Relaxed structures from a DFT study of Pb on Ga's site in GaN (P63mc)

They can include metastable forms and reference structures, such as a clean host or a free molecule. Learned potentials proposed many of the starting structures, and made any amorphous part.

A periodic cell (Ga77N78Pb, net moment 1 μB), relaxed in HSE06:
156
Lattice="11.1438 -2.7574 5.1846 -1.592 -8.2721 10.3692 6.3679 -5.5148 -10.3692" pbc="T T T"
N 7.965 -6.434 -8.416
Ga 6.372 -7.355 -7.78
N 6.373 -7.359 -5.832
N 9.558 -7.358 -5.825
N 12.732 -7.331 -5.768
N 4.784 -4.59 -5.814
Ga 6.369 -9.192 -5.183
Ga 9.54 -9.19 -5.165
Ga 4.783 -6.437 -5.202
Ga 7.963 -6.444 -5.201
Ga 11.134 -6.425 -5.166
N 4.774 -6.455 -3.257
N 7.961 -6.457 -3.256
N 3.162 -3.666 -3.257
N 6.365 -9.194 -3.229
N 9.548 -9.195 -3.218
N 12.734 -9.193 -3.231
N 15.927 -9.185 -3.216
N 11.137 -6.43 -3.218
N 6.369 -3.675 -3.208
Ga 4.737 -4.616 -2.653
Ga 8 -4.617 -2.652
Ga 4.774 -10.112 -2.592
Ga 7.955 -10.109 -2.587
Ga 11.146 -10.113 -2.593
Ga 14.328 -10.107 -2.597
Ga 6.366 -7.353 -2.6
Ga 9.552 -7.358 -2.585
Ga 12.734 -7.357 -2.596
Ga 15.926 -7.349 -2.582
N 4.551 -4.721 -0.739
N 8.185 -4.723 -0.737
N 6.363 -12.866 -0.637
N 4.774 -10.114 -0.638
N 7.951 -10.098 -0.635
N 11.155 -10.116 -0.639
N 14.335 -10.099 -0.645
N 3.152 -7.394 -0.642
N 9.58 -7.392 -0.636
N 12.74 -7.357 -0.644
N 6.364 -7.347 -0.64
N 11.198 -4.597 -0.638
N 3.185 -1.839 -0.639
Ga 4.773 -11.95 0.001
Ga 7.941 -11.928 0.004
Ga 11.148 -11.946 -0.003
Ga 14.344 -11.927 0.002
Ga 6.361 -9.187 -0.001
Ga 9.564 -9.213 0
Ga 12.741 -9.191 -0.004
Ga 4.734 -6.484 -0.004
Ga 7.997 -6.486 -0.001
Ga 11.153 -6.438 -0.005
Ga 14.323 -6.429 -0.018
Ga 3.114 -3.683 -0.003
Pb 6.368 -3.676 0.012
Ga 1.591 -0.917 -0.001
N 9.555 -14.704 1.954
N 11.145 -11.951 1.953
N 14.328 -11.951 1.954
N 4.778 -11.947 1.956
N 7.955 -11.945 1.956
N 3.186 -9.195 1.954
N 6.365 -9.184 1.953
N 9.554 -9.196 1.952
N 12.736 -9.192 1.952
N 1.59 -6.433 1.95
N 4.769 -6.431 1.952
N 7.961 -6.432 1.955
N 11.137 -6.432 1.95
N 3.18 -3.681 1.953
N 9.552 -3.68 1.957
N 6.366 -3.678 2.257
Ga 6.367 -12.868 2.593
Ga 9.55 -12.862 2.59
Ga 12.737 -12.865 2.594
Ga 4.778 -10.109 2.592
Ga 7.959 -10.105 2.585
Ga 11.145 -10.113 2.591
Ga 14.325 -10.115 2.59
Ga 3.178 -7.356 2.589
Ga 9.552 -7.359 2.592
Ga 12.726 -7.353 2.587
Ga 6.364 -7.344 2.591
Ga 1.583 -4.596 2.593
Ga 11.15 -4.597 2.595
Ga 3.189 -1.841 2.591
Ga 4.738 -4.616 2.66
Ga 7.994 -4.615 2.661
Ga 6.367 -1.799 2.662
N 6.37 -12.868 4.549
N 9.552 -12.869 4.54
N 12.729 -12.88 4.547
N 1.604 -10.107 4.536
N 4.783 -10.108 4.548
N 7.963 -10.106 4.533
N 11.136 -10.117 4.544
N 9.535 -7.359 4.545
N 12.681 -7.358 4.541
N 3.181 -7.35 4.541
N 6.363 -7.344 4.543
N 1.589 -4.593 4.546
N 11.144 -4.594 4.549
N 14.324 -15.626 4.552
N 4.752 -4.61 4.599
N 7.982 -4.607 4.6
Ga 12.739 -14.705 5.206
Ga 11.142 -11.952 5.182
Ga 14.316 -11.971 5.185
Ga 4.781 -11.945 5.19
Ga 7.968 -11.941 5.166
Ga 3.184 -9.186 5.169
Ga 6.379 -9.183 5.167
Ga 9.551 -9.194 5.183
Ga 12.724 -9.197 5.179
Ga 1.592 -6.43 5.185
Ga 4.769 -6.446 5.205
Ga 7.955 -6.444 5.204
Ga 11.114 -6.434 5.185
Ga 6.365 -3.679 5.177
Ga 9.562 -3.671 5.206
N 7.982 -11.938 7.112
N 11.149 -11.947 7.133
N 3.166 -9.178 7.114
N 6.389 -9.179 7.112
N 9.556 -9.19 7.138
N 1.586 -6.429 7.138
N 11.138 -6.434 7.138
N 12.741 -14.706 7.154
N 4.775 -6.443 7.153
N 7.962 -6.435 7.15
Ga 4.778 -10.064 7.718
Ga 9.561 -12.864 7.779
Ga 12.737 -12.866 7.775
Ga 1.593 -10.11 7.771
Ga 7.963 -10.109 7.77
Ga 11.145 -10.111 7.775
Ga -0.002 -7.35 7.778
Ga 6.373 -7.351 7.785
Ga 9.552 -7.354 7.783
Ga 3.175 -7.347 7.781
N 4.778 -9.852 9.632
N 7.962 -10.111 9.73
N 11.148 -10.107 9.73
N 9.556 -7.352 9.735
N 3.159 -7.306 9.733
N 6.393 -7.312 9.734
Ga 8.028 -11.955 10.369
Ga 11.172 -11.944 10.372
Ga 9.557 -9.19 10.37
Ga 3.157 -9.132 10.368
Ga 6.398 -9.135 10.371
N 11.145 -11.945 12.327
N 6.365 -9.192 12.327
N 9.547 -9.194 12.324
Ga 7.957 -10.113 12.966

A periodic cell (Ga77N78Pb, charge +1), relaxed in HSE06:
156
Lattice="11.1438 -2.7574 5.1846 -1.592 -8.2721 10.3692 6.3679 -5.5148 -10.3692" pbc="T T T"
N 7.958 -6.432 -8.416
Ga 6.366 -7.353 -7.773
N 9.541 -7.355 -5.824
N 12.702 -7.36 -5.829
N 6.366 -7.346 -5.824
N 4.768 -4.601 -5.794
Ga 6.378 -9.185 -5.198
Ga 4.773 -6.442 -5.172
Ga 7.958 -6.44 -5.171
Ga 11.122 -6.434 -5.183
N 6.382 -9.18 -3.244
N 9.554 -9.19 -3.231
N 12.735 -9.19 -3.233
N 15.917 -9.189 -3.233
N 4.776 -6.437 -3.224
N 7.963 -6.432 -3.225
N 11.141 -6.434 -3.232
N 3.183 -3.681 -3.224
N 6.368 -3.678 -3.226
Ga 4.777 -10.07 -2.659
Ga 7.965 -10.108 -2.599
Ga 11.144 -10.111 -2.594
Ga 14.319 -10.115 -2.592
Ga 9.552 -7.353 -2.59
Ga 12.725 -7.356 -2.589
Ga 6.373 -7.344 -2.593
Ga 4.777 -4.597 -2.591
Ga 7.962 -4.593 -2.593
Ga 15.875 -7.377 -2.539
N 6.51 -12.948 -0.695
N 4.777 -9.946 -0.695
N 7.959 -10.112 -0.638
N 11.146 -10.109 -0.639
N 14.327 -10.106 -0.641
N 9.554 -7.353 -0.637
N 12.736 -7.351 -0.638
N 3.172 -7.321 -0.641
N 6.379 -7.325 -0.64
N 4.783 -4.596 -0.639
N 7.964 -4.589 -0.641
N 11.147 -4.6 -0.642
N 3.205 -1.859 -0.641
Pb 4.775 -11.948 -0.008
Ga 8.033 -11.943 0.007
Ga 11.164 -11.945 0.001
Ga 14.326 -11.943 -0.013
Ga 9.561 -9.187 0.001
Ga 12.735 -9.188 0
Ga 6.41 -9.134 0.008
Ga 4.778 -6.425 0.001
Ga 7.972 -6.419 0
Ga 11.144 -6.435 0.001
Ga 14.32 -6.433 0.013
Ga 3.193 -3.691 0
Ga 6.372 -3.676 -0.002
Ga 9.556 -3.682 -0.014
Ga 1.622 -0.983 0.006
N 14.316 -11.937 1.941
N 9.549 -3.692 1.941
N 9.545 -14.704 1.952
N 7.959 -11.949 1.955
N 11.144 -11.946 1.955
N 3.186 -9.192 1.954
N 6.366 -9.194 1.955
N 9.548 -9.193 1.954
N 12.73 -9.187 1.953
N 1.589 -6.432 1.956
N 4.776 -6.436 1.953
N 7.959 -6.439 1.952
N 11.141 -6.435 1.955
N 3.184 -3.679 1.952
N 6.366 -3.678 1.952
N 4.775 -11.949 2.119
Ga 6.41 -12.892 2.647
Ga 9.56 -12.87 2.597
Ga 12.734 -12.865 2.586
Ga 4.776 -10.062 2.648
Ga 7.963 -10.109 2.601
Ga 11.142 -10.107 2.593
Ga 14.32 -10.099 2.59
Ga 9.551 -7.355 2.592
Ga 12.732 -7.351 2.594
Ga 3.182 -7.344 2.593
Ga 6.369 -7.347 2.596
Ga 1.592 -4.593 2.588
Ga 4.775 -4.597 2.591
Ga 7.952 -4.604 2.586
Ga 11.143 -4.6 2.585
Ga 3.187 -1.846 2.594
Ga 6.356 -1.841 2.585
N 14.185 -15.705 4.488
N 9.551 -12.867 4.549
N 12.738 -12.869 4.547
N 1.598 -10.114 4.546
N 11.142 -10.108 4.547
N 3.186 -7.356 4.543
N 6.363 -7.362 4.547
N 9.55 -7.354 4.547
N 12.732 -7.343 4.548
N 1.594 -4.593 4.539
N 4.77 -4.6 4.544
N 7.937 -4.62 4.541
N 11.142 -4.589 4.546
N 6.377 -12.871 4.577
N 4.775 -10.103 4.577
N 7.959 -10.111 4.551
Ga 12.661 -14.701 5.19
Ga 4.775 -11.95 5.195
Ga 7.967 -11.943 5.201
Ga 11.137 -11.942 5.186
Ga 14.287 -11.889 5.191
Ga 3.178 -9.187 5.197
Ga 6.373 -9.191 5.202
Ga 9.551 -9.191 5.188
Ga 12.723 -9.175 5.187
Ga 7.951 -6.452 5.186
Ga 1.6 -6.429 5.17
Ga 4.775 -6.436 5.183
Ga 11.139 -6.438 5.185
Ga 3.183 -3.678 5.184
Ga 6.354 -3.684 5.183
Ga 9.518 -3.74 5.189
N 12.734 -14.708 7.138
N 7.964 -11.944 7.149
N 11.147 -11.949 7.14
N 3.183 -9.19 7.145
N 6.372 -9.192 7.15
N 9.554 -9.19 7.143
N 1.609 -6.428 7.125
N 4.782 -6.433 7.135
N 7.962 -6.436 7.139
N 11.142 -6.429 7.139
Ga 0.035 -7.372 7.71
Ga 9.554 -12.869 7.776
Ga 12.735 -12.867 7.781
Ga 1.598 -10.119 7.776
Ga 4.777 -10.112 7.777
Ga 7.964 -10.107 7.785
Ga 11.143 -10.109 7.78
Ga 3.197 -7.352 7.773
Ga 6.37 -7.352 7.775
Ga 9.553 -7.353 7.779
N 4.78 -10.113 9.729
N 7.966 -10.107 9.743
N 11.146 -10.111 9.739
N 3.217 -7.358 9.727
N 6.376 -7.351 9.726
N 9.556 -7.351 9.738
Ga 11.146 -11.958 10.356
Ga 3.194 -9.196 10.368
Ga 6.364 -9.187 10.355
Ga 9.556 -9.189 10.369
N 11.147 -11.965 12.31
N 6.351 -9.185 12.31
N 9.553 -9.19 12.355
Ga 7.926 -10.129 12.894

A periodic cell (Ga77N78Pb, charge -1), relaxed in HSE06:
156
Lattice="11.1438 -2.7574 5.1846 -1.592 -8.2721 10.3692 6.3679 -5.5148 -10.3692" pbc="T T T"
N 7.957 -6.432 -8.413
Ga 6.379 -7.408 -7.786
N 12.707 -7.371 -5.864
N 6.36 -7.357 -5.823
N 9.54 -7.353 -5.826
N 4.775 -4.599 -5.278
Ga 6.376 -9.196 -5.191
Ga 7.947 -6.43 -5.185
Ga 11.137 -6.439 -5.184
Ga 4.773 -6.475 -5.093
N 15.919 -9.511 -3.371
N 6.382 -9.201 -3.239
N 9.546 -9.197 -3.231
N 12.732 -9.191 -3.237
N 7.934 -6.433 -3.226
N 11.072 -6.434 -3.232
N 4.767 -6.503 -3.146
N 6.417 -3.652 -3.141
N 3.125 -3.646 -3.146
Ga 4.77 -4.602 -2.677
Ga 14.312 -10.161 -2.607
Ga 4.779 -10.097 -2.614
Ga 7.961 -10.122 -2.592
Ga 11.143 -10.11 -2.596
Ga 6.369 -7.374 -2.562
Ga 9.515 -7.358 -2.592
Ga 12.675 -7.336 -2.606
Ga 7.978 -4.601 -2.563
Pb 15.92 -7.349 -2.521
N 6.395 -12.881 -0.677
N 4.78 -10.08 -0.676
N 4.773 -4.6 -0.668
N 7.962 -10.115 -0.637
N 11.148 -10.107 -0.641
N 14.33 -10.11 -0.644
N 3.173 -7.358 -0.614
N 6.378 -7.356 -0.617
N 9.546 -7.36 -0.638
N 12.735 -7.348 -0.641
N 7.974 -4.601 -0.616
N 11.145 -4.597 -0.642
N 3.188 -1.829 -0.616
Ga 4.823 -11.923 -0.055
Ga 7.964 -11.953 0.005
Ga 11.146 -11.946 -0.005
Ga 14.325 -11.947 -0.012
Ga 3.187 -9.2 0.001
Ga 6.371 -9.193 0.013
Ga 9.553 -9.195 0.002
Ga 12.744 -9.186 -0.001
Ga 4.775 -6.428 -0.014
Ga 7.964 -6.439 0.011
Ga 11.139 -6.439 -0.005
Ga 3.191 -3.683 -0.016
Ga 6.357 -3.686 -0.027
Ga 1.589 -0.916 0
Ga 14.293 -6.417 0.091
N 5.065 -11.789 1.814
N 14.327 -11.951 1.936
N 11.161 -11.943 1.944
N 4.776 -6.431 1.95
N 11.134 -6.44 1.947
N 3.191 -3.677 1.947
N 6.362 -3.683 1.928
N 9.551 -14.703 1.956
N 8.031 -11.946 1.956
N 3.191 -9.205 1.957
N 9.561 -9.186 1.955
N 12.738 -9.19 1.958
N 6.407 -9.138 1.961
N 1.601 -6.451 1.965
N 7.971 -6.423 1.955
N 9.559 -3.67 1.956
Ga 6.429 -12.85 2.585
Ga 9.588 -12.869 2.6
Ga 12.745 -12.863 2.573
Ga 4.826 -10.077 2.586
Ga 7.97 -10.108 2.589
Ga 11.147 -10.109 2.592
Ga 14.31 -10.13 2.624
Ga 3.194 -7.367 2.589
Ga 12.713 -7.357 2.624
Ga 6.379 -7.325 2.594
Ga 9.55 -7.349 2.596
Ga 1.616 -4.618 2.591
Ga 4.777 -4.595 2.586
Ga 7.955 -4.589 2.568
Ga 11.156 -4.601 2.572
Ga 6.359 -1.852 2.567
Ga 3.181 -1.839 2.588
N 12.738 -12.841 4.51
N 1.589 -10.117 4.544
N 7.961 -10.11 4.547
N 11.139 -10.106 4.546
N 3.187 -7.365 4.545
N 6.365 -7.351 4.548
N 9.549 -7.348 4.55
N 1.6 -4.602 4.545
N 4.77 -4.6 4.543
N 7.935 -4.605 4.507
N 11.171 -4.61 4.51
N 14.33 -15.623 4.565
N 6.371 -12.862 4.55
N 9.562 -12.871 4.553
N 4.782 -10.119 4.55
N 12.727 -7.364 4.569
Ga 12.689 -14.684 5.127
Ga 9.553 -3.725 5.128
Ga 7.967 -11.95 5.187
Ga 11.149 -11.945 5.192
Ga 3.185 -9.207 5.184
Ga 6.368 -9.19 5.185
Ga 9.549 -9.187 5.185
Ga 12.73 -9.198 5.2
Ga 1.599 -6.439 5.178
Ga 4.773 -6.437 5.183
Ga 7.955 -6.43 5.187
Ga 11.143 -6.433 5.197
Ga 3.183 -3.676 5.183
Ga 6.366 -3.678 5.173
Ga 4.809 -11.934 5.279
N 12.448 -14.546 6.996
N 7.961 -11.947 7.141
N 11.112 -11.893 7.142
N 3.182 -9.198 7.144
N 6.359 -9.2 7.139
N 9.538 -9.182 7.137
N 7.925 -6.483 7.138
N 11.174 -6.49 7.145
N 1.598 -6.438 7.128
N 4.769 -6.436 7.138
Ga 9.551 -12.867 7.768
Ga 12.695 -12.832 7.765
Ga 1.581 -10.093 7.806
Ga 4.777 -10.1 7.808
Ga 7.955 -10.11 7.774
Ga 11.129 -10.083 7.781
Ga 0.006 -7.355 7.754
Ga 3.182 -7.358 7.774
Ga 6.35 -7.374 7.777
Ga 9.546 -7.349 7.77
N 7.96 -10.109 9.73
N 11.141 -10.103 9.734
N 3.19 -7.35 9.725
N 6.365 -7.358 9.731
N 9.552 -7.351 9.728
N 4.776 -10.1 9.754
Ga 7.967 -11.946 10.373
Ga 11.146 -11.947 10.358
Ga 3.183 -9.182 10.378
Ga 6.371 -9.193 10.378
Ga 9.549 -9.187 10.368
N 11.145 -11.943 12.305
N 6.37 -9.196 12.328
N 9.551 -9.187 12.321
Ga 7.965 -10.107 12.973

A periodic cell (Ga77N78Pb, charge +1), relaxed in HSE06:
156
Lattice="11.1438 -2.7574 5.1846 -1.592 -8.2721 10.3692 6.3679 -5.5148 -10.3692" pbc="T T T"
N 7.963 -6.434 -8.415
Ga 6.37 -7.355 -7.778
N 6.371 -7.357 -5.828
N 9.557 -7.357 -5.824
N 12.735 -7.346 -5.793
N 4.782 -4.593 -5.812
Ga 6.368 -9.193 -5.185
Ga 9.544 -9.191 -5.172
Ga 4.78 -6.439 -5.199
Ga 7.962 -6.443 -5.198
Ga 11.137 -6.429 -5.173
N 6.365 -9.193 -3.23
N 9.55 -9.196 -3.225
N 12.736 -9.193 -3.227
N 15.924 -9.187 -3.221
N 7.963 -6.451 -3.244
N 4.773 -6.45 -3.245
N 11.143 -6.433 -3.224
N 3.167 -3.67 -3.245
N 6.369 -3.676 -3.2
Ga 4.742 -4.614 -2.661
Ga 7.995 -4.615 -2.66
Ga 4.775 -10.112 -2.593
Ga 7.956 -10.109 -2.591
Ga 11.145 -10.112 -2.592
Ga 14.33 -10.108 -2.593
Ga 6.367 -7.357 -2.6
Ga 9.558 -7.362 -2.594
Ga 12.737 -7.355 -2.593
Ga 15.924 -7.35 -2.585
N 4.633 -4.676 -0.697
N 8.102 -4.676 -0.696
N 6.366 -12.866 -0.638
N 4.774 -10.112 -0.638
N 7.956 -10.101 -0.638
N 11.151 -10.111 -0.64
N 14.332 -10.104 -0.642
N 3.16 -7.378 -0.644
N 9.573 -7.374 -0.642
N 12.74 -7.356 -0.641
N 6.366 -7.347 -0.639
N 11.177 -4.6 -0.642
N 3.186 -1.839 -0.638
Ga 4.775 -11.949 0.003
Ga 7.947 -11.933 0.002
Ga 11.146 -11.94 0
Ga 14.34 -11.934 -0.001
Ga 6.363 -9.196 0
Ga 9.561 -9.207 -0.001
Ga 12.74 -9.191 -0.003
Ga 4.742 -6.498 0.004
Ga 7.99 -6.498 0.006
Ga 11.154 -6.439 -0.002
Ga 14.324 -6.43 -0.015
Ga 3.109 -3.672 0.005
Pb 6.367 -3.676 -0.009
Ga 1.585 -0.913 0.001
N 9.553 -14.707 1.953
N 11.144 -11.951 1.953
N 14.327 -11.954 1.952
N 4.778 -11.948 1.958
N 7.957 -11.947 1.955
N 3.186 -9.193 1.954
N 6.366 -9.187 1.954
N 9.552 -9.194 1.951
N 12.734 -9.193 1.952
N 1.591 -6.433 1.951
N 4.773 -6.432 1.951
N 7.958 -6.432 1.953
N 11.137 -6.432 1.951
N 3.182 -3.679 1.952
N 9.551 -3.678 1.955
N 6.367 -3.678 2.118
Ga 6.367 -12.867 2.594
Ga 9.55 -12.859 2.593
Ga 12.737 -12.862 2.596
Ga 4.777 -10.111 2.594
Ga 7.96 -10.108 2.588
Ga 11.143 -10.112 2.591
Ga 14.32 -10.119 2.585
Ga 3.175 -7.358 2.592
Ga 6.365 -7.353 2.595
Ga 9.555 -7.361 2.594
Ga 12.724 -7.356 2.584
Ga 1.581 -4.598 2.595
Ga 4.731 -4.62 2.645
Ga 8.002 -4.62 2.647
Ga 11.152 -4.598 2.596
Ga 3.183 -1.838 2.596
Ga 6.368 -1.79 2.647
N 9.553 -12.871 4.543
N 12.731 -12.877 4.546
N 1.6 -10.108 4.541
N 7.962 -10.108 4.539
N 11.137 -10.115 4.543
N 9.541 -7.356 4.544
N 12.702 -7.36 4.539
N 3.183 -7.349 4.543
N 6.366 -7.346 4.545
N 1.592 -4.594 4.545
N 11.143 -4.595 4.548
N 14.327 -15.626 4.551
N 6.37 -12.868 4.554
N 4.78 -10.109 4.553
N 4.767 -4.601 4.575
N 7.969 -4.599 4.576
Ga 12.741 -14.706 5.201
Ga 11.143 -11.951 5.182
Ga 14.319 -11.967 5.185
Ga 4.78 -11.947 5.183
Ga 7.968 -11.944 5.17
Ga 3.182 -9.186 5.171
Ga 6.377 -9.185 5.17
Ga 9.551 -9.193 5.183
Ga 12.722 -9.199 5.182
Ga 1.591 -6.431 5.183
Ga 4.772 -6.442 5.197
Ga 7.958 -6.441 5.197
Ga 11.122 -6.434 5.185
Ga 6.367 -3.678 5.194
Ga 9.559 -3.671 5.201
N 12.74 -14.707 7.149
N 7.977 -11.943 7.124
N 11.149 -11.948 7.134
N 3.172 -9.18 7.125
N 6.382 -9.18 7.124
N 9.554 -9.19 7.138
N 1.586 -6.43 7.136
N 4.775 -6.437 7.145
N 7.963 -6.433 7.144
N 11.141 -6.434 7.137
Ga 4.777 -10.07 7.71
Ga 9.565 -12.867 7.772
Ga 12.737 -12.867 7.774
Ga 1.59 -10.108 7.77
Ga 7.965 -10.108 7.769
Ga 11.144 -10.111 7.774
Ga -0.001 -7.35 7.777
Ga 9.552 -7.353 7.779
Ga 3.176 -7.342 7.773
Ga 6.373 -7.344 7.776
N 7.959 -10.112 9.73
N 11.146 -10.109 9.729
N 4.777 -9.946 9.673
N 9.554 -7.353 9.732
N 3.172 -7.321 9.728
N 6.379 -7.325 9.728
Ga 8.033 -11.943 10.376
Ga 11.164 -11.945 10.369
Ga 9.561 -9.187 10.369
Ga 3.144 -9.132 10.375
Ga 6.41 -9.134 10.377
N 11.144 -11.946 12.324
N 6.366 -9.194 12.324
N 9.548 -9.193 12.322
Ga 7.963 -10.109 12.97

A periodic cell (Ga77N78Pb, net moment 1 μB), relaxed in HSE06:
156
Lattice="11.1438 -2.7574 5.1846 -1.592 -8.2721 10.3692 6.3679 -5.5148 -10.3692" pbc="T T T"
N 7.958 -6.433 -8.413
Ga 6.395 -7.413 -7.777
N 6.363 -7.357 -5.821
N 9.542 -7.354 -5.825
N 12.713 -7.364 -5.849
N 4.776 -4.597 -5.519
Ga 6.374 -9.199 -5.186
Ga 7.953 -6.433 -5.182
Ga 11.134 -6.436 -5.187
Ga 4.774 -6.477 -5.116
N 15.919 -9.449 -3.33
N 6.376 -9.193 -3.235
N 9.548 -9.194 -3.231
N 12.733 -9.191 -3.233
N 4.77 -6.462 -3.178
N 7.94 -6.432 -3.227
N 11.089 -6.431 -3.234
N 3.16 -3.665 -3.177
N 6.384 -3.669 -3.174
Ga 14.297 -10.167 -2.596
Ga 4.78 -10.1 -2.608
Ga 7.961 -10.117 -2.593
Ga 11.138 -10.113 -2.595
Ga 6.368 -7.363 -2.572
Ga 9.522 -7.357 -2.592
Pb 15.919 -7.353 -2.58
Ga 12.667 -7.348 -2.595
Ga 4.772 -4.6 -2.599
Ga 7.968 -4.599 -2.571
N 6.391 -12.877 -0.664
N 4.781 -10.087 -0.663
N 7.962 -10.112 -0.638
N 11.147 -10.108 -0.641
N 14.329 -10.112 -0.64
N 3.18 -7.356 -0.623
N 6.374 -7.352 -0.626
N 9.548 -7.357 -0.638
N 12.734 -7.35 -0.638
N 4.775 -4.598 -0.638
N 7.968 -4.597 -0.623
N 11.144 -4.596 -0.639
N 3.187 -1.835 -0.624
Ga 4.817 -11.926 -0.058
Ga 7.97 -11.95 -0.001
Ga 14.326 -11.952 -0.005
Ga 11.146 -11.947 -0.004
Ga 3.187 -9.195 -0.001
Ga 6.375 -9.188 0.004
Ga 9.554 -9.193 0.001
Ga 12.738 -9.19 0.002
Ga 4.776 -6.434 0.001
Ga 7.963 -6.435 0.007
Ga 11.136 -6.436 -0.001
Ga 3.186 -3.679 -0.001
Ga 6.365 -3.68 -0.007
Ga 1.592 -0.918 -0.002
Ga 14.292 -6.415 0.068
N 11.158 -11.943 1.947
N 14.331 -11.947 1.943
N 5.001 -11.823 1.857
N 11.143 -6.439 1.95
N 6.365 -3.681 1.943
N 9.551 -14.703 1.955
N 8.014 -11.944 1.952
N 3.189 -9.201 1.957
N 6.4 -9.152 1.955
N 9.561 -9.186 1.954
N 12.739 -9.19 1.957
N 1.598 -6.449 1.961
N 4.777 -6.433 1.957
N 7.97 -6.426 1.954
N 3.188 -3.678 1.955
N 9.558 -3.672 1.96
Ga 6.437 -12.862 2.593
Ga 9.582 -12.868 2.596
Ga 12.744 -12.86 2.577
Ga 4.819 -10.061 2.595
Ga 7.973 -10.105 2.591
Ga 11.147 -10.108 2.592
Ga 14.317 -10.12 2.614
Ga 3.191 -7.359 2.593
Ga 9.553 -7.35 2.594
Ga 12.724 -7.358 2.613
Ga 6.38 -7.331 2.595
Ga 1.61 -4.616 2.594
Ga 4.777 -4.596 2.592
Ga 7.957 -4.593 2.576
Ga 11.155 -4.601 2.577
Ga 3.186 -1.841 2.591
Ga 6.361 -1.846 2.575
N 9.558 -12.869 4.55
N 12.736 -12.846 4.522
N 1.59 -10.113 4.547
N 7.961 -10.11 4.547
N 11.142 -10.105 4.545
N 3.186 -7.362 4.547
N 6.365 -7.354 4.547
N 9.551 -7.35 4.548
N 1.597 -4.601 4.546
N 4.772 -4.599 4.547
N 7.942 -4.606 4.521
N 11.165 -4.609 4.522
N 14.33 -15.624 4.57
N 6.371 -12.864 4.55
N 4.78 -10.115 4.551
N 12.735 -7.361 4.56
Ga 12.696 -14.685 5.125
Ga 9.553 -3.721 5.126
Ga 7.968 -11.947 5.189
Ga 11.144 -11.941 5.186
Ga 3.185 -9.199 5.189
Ga 6.371 -9.189 5.188
Ga 9.551 -9.189 5.185
Ga 12.734 -9.197 5.194
Ga 1.597 -6.437 5.182
Ga 4.774 -6.436 5.185
Ga 7.956 -6.437 5.184
Ga 11.147 -6.441 5.189
Ga 3.183 -3.677 5.184
Ga 6.365 -3.678 5.177
Ga 4.811 -11.931 5.256
N 12.51 -14.579 7.039
N 7.954 -11.947 7.141
N 11.115 -11.909 7.139
N 3.183 -9.197 7.144
N 6.359 -9.204 7.141
N 9.54 -9.188 7.138
N 7.935 -6.477 7.137
N 11.165 -6.481 7.14
N 1.597 -6.436 7.132
N 4.772 -6.437 7.139
Ga 9.544 -12.864 7.773
Ga 12.699 -12.816 7.776
Ga 1.588 -10.101 7.797
Ga 4.774 -10.106 7.8
Ga 7.955 -10.111 7.778
Ga 11.131 -10.089 7.781
Ga 0.008 -7.356 7.76
Ga 3.183 -7.356 7.775
Ga 6.352 -7.374 7.779
Ga 9.547 -7.357 7.774
N 4.776 -10.106 9.748
N 7.96 -10.11 9.734
N 11.142 -10.105 9.734
N 3.191 -7.353 9.727
N 6.367 -7.358 9.732
N 9.553 -7.353 9.73
Ga 7.964 -11.946 10.374
Ga 11.142 -11.945 10.364
Ga 3.184 -9.186 10.375
Ga 6.37 -9.193 10.377
Ga 9.55 -9.19 10.371
N 11.148 -11.949 12.313
N 6.37 -9.193 12.331
N 9.553 -9.189 12.327
Ga 7.964 -10.108 12.968
